Relaxed crystal structures

La3ONSe2 (C2/m), relaxed in HSE06:
{"group": "C2/m", "cell": {"a": 16.217, "b": 4.148, "c": 10.174, "beta": 95.96}, "sites": [["La", "4i", 0.0383, 0, 0.2664], ["La", "4i", 0.2003, 0, 0.674], ["La", "4i", 0.3889, 0, 0.0493], ["O", "4i", 0.4695, 0, 0.8571], ["N", "4i", 0.1015, 0, 0.814], ["Se", "4i", 0.209, 0, 0.1527], ["Se", "4i", 0.3748, 0, 0.5204]]}

LaTaON2 (Imma), relaxed in HSE06:
{"group": "Imma", "cell": {"a": 5.742, "b": 7.91, "c": 5.756}, "sites": [["La", "4e", 0, 0.25, 0.5127], ["Ta", "4a", 0, 0, 0], ["O", "4e", 0, 0.25, 0.0821], ["N", "8g", 0.25, 0.9553, 0.25]]}

Sr2TaO3N (Immm), relaxed in HSE06:
{"group": "Immm", "cell": {"a": 4.053, "b": 4.002, "c": 12.623}, "sites": [["Sr", "4i", 0, 0, 0.3548], ["Ta", "2a", 0, 0, 0], ["N", "2b", 0.5, 0, 0], ["O", "2d", 0, 0.5, 0], ["O", "4i", 0, 0, 0.1603]]}

Ba2TaO3N (Immm), relaxed in HSE06:
{"group": "Immm", "cell": {"a": 4.115, "b": 4.074, "c": 13.461}, "sites": [["Ba", "4i", 0, 0, 0.3547], ["Ta", "2a", 0, 0, 0], ["N", "2b", 0.5, 0, 0], ["O", "2d", 0, 0.5, 0], ["O", "4i", 0, 0, 0.1501]]}

Sr2NbO3N (Immm), relaxed in HSE06:
{"group": "Immm", "cell": {"a": 4.035, "b": 4.007, "c": 12.618}, "sites": [["Sr", "4i", 0, 0, 0.3551], ["Nb", "2a", 0, 0, 0], ["N", "2b", 0.5, 0, 0], ["O", "2d", 0, 0.5, 0], ["O", "4i", 0, 0, 0.1604]]}

SrLaON (P4/mmm), relaxed in HSE06:
{"group": "P4/mmm", "cell": {"a": 3.683, "c": 5.259}, "sites": [["La", "1a", 0, 0, 0], ["N", "1c", 0.5, 0.5, 0], ["Sr", "1d", 0.5, 0.5, 0.5], ["O", "1b", 0, 0, 0.5]]}

CaLuON (P4/mmm), relaxed in HSE06:
{"group": "P4/mmm", "cell": {"a": 3.362, "c": 4.824}, "sites": [["Lu", "1a", 0, 0, 0], ["N", "1c", 0.5, 0.5, 0], ["Ca", "1d", 0.5, 0.5, 0.5], ["O", "1b", 0, 0, 0.5]]}

Ca3ScO3N (P4/mmm), relaxed in r2SCAN:
{"group": "P4/mmm", "cell": {"a": 3.316, "c": 9.534}, "sites": [["Sc", "1a", 0, 0, 0], ["N", "1c", 0.5, 0.5, 0], ["O", "2g", 0, 0, 0.2387], ["Ca", "2h", 0.5, 0.5, 0.2453], ["Ca", "1b", 0, 0, 0.5], ["O", "1d", 0.5, 0.5, 0.5]]}

Mg4ScO4N (I4/mmm), relaxed in r2SCAN:
{"group": "I4/mmm", "cell": {"a": 3.044, "c": 21.287}, "sites": [["Sc", "2a", 0, 0, 0], ["N", "2b", 0, 0, 0.5], ["O", "4e", 0, 0, 0.1042], ["Mg", "4e", 0, 0, 0.2014], ["O", "4e", 0, 0, 0.2988], ["Mg", "4e", 0, 0, 0.3966]]}

LiZrON (P4/mmm), relaxed in r2SCAN:
{"group": "P4/mmm", "cell": {"a": 3.165, "c": 4.213}, "sites": [["Zr", "1a", 0, 0, 0], ["N", "1c", 0.5, 0.5, 0], ["Li", "1d", 0.5, 0.5, 0.5], ["O", "1b", 0, 0, 0.5]]}

LiHfON (P4/mmm), relaxed in HSE06:
{"group": "P4/mmm", "cell": {"a": 3.131, "c": 4.174}, "sites": [["Hf", "1a", 0, 0, 0], ["N", "1c", 0.5, 0.5, 0], ["Li", "1d", 0.5, 0.5, 0.5], ["O", "1b", 0, 0, 0.5]]}

Li2Hf3ON4 (Immm), relaxed in r2SCAN:
{"group": "Immm", "cell": {"a": 3.184, "b": 16.094, "c": 4.276}, "sites": [["Hf", "2a", 0, 0, 0], ["Hf", "4g", 0, 0.1956, 0], ["Li", "4g", 0, 0.4098, 0], ["O", "2c", 0, 0, 0.5], ["N", "4h", 0, 0.2147, 0.5], ["N", "4h", 0, 0.4047, 0.5]]}

LiHfON (Pmmn), relaxed in HSE06:
{"group": "Pmmn", "origin": 2, "cell": {"a": 4.372, "b": 9.254, "c": 6.2}, "sites": [["Hf", "4e", 0.25, 0.0763, 0.135], ["Hf", "2b", 0.25, 0.75, 0.5889], ["N", "4e", 0.25, 0.9242, 0.8635], ["N", "2a", 0.25, 0.25, 0.3736], ["Li", "4e", 0.25, 0.1027, 0.6576], ["Li", "2b", 0.25, 0.75, 0.1095], ["O", "4e", 0.25, 0.906, 0.3606], ["O", "2a", 0.25, 0.25, 0.9154]]}

Li11Hf10O12N9 (Immm), relaxed in HSE06:
{"group": "Immm", "cell": {"a": 3.136, "b": 65.587, "c": 4.172}, "sites": [["N", "2a", 0, 0, 0], ["N", "4g", 0, 0.0477, 0], ["N", "4g", 0, 0.0954, 0], ["N", "4g", 0, 0.1431, 0], ["N", "4g", 0, 0.1906, 0], ["O", "4g", 0, 0.2355, 0], ["O", "4g", 0, 0.2835, 0], ["O", "4g", 0, 0.3324, 0], ["O", "4g", 0, 0.3804, 0], ["O", "4g", 0, 0.4283, 0], ["O", "4g", 0, 0.4761, 0], ["Li", "2c", 0, 0, 0.5], ["Li", "4h", 0, 0.0476, 0.5], ["Li", "4h", 0, 0.0952, 0.5], ["Li", "4h", 0, 0.1425, 0.5], ["Li", "4h", 0, 0.1896, 0.5], ["Li", "4h", 0, 0.2377, 0.5], ["Hf", "4h", 0, 0.2848, 0.5], ["Hf", "4h", 0, 0.3328, 0.5], ["Hf", "4h", 0, 0.3806, 0.5], ["Hf", "4h", 0, 0.4284, 0.5], ["Hf", "4h", 0, 0.4761, 0.5]]}
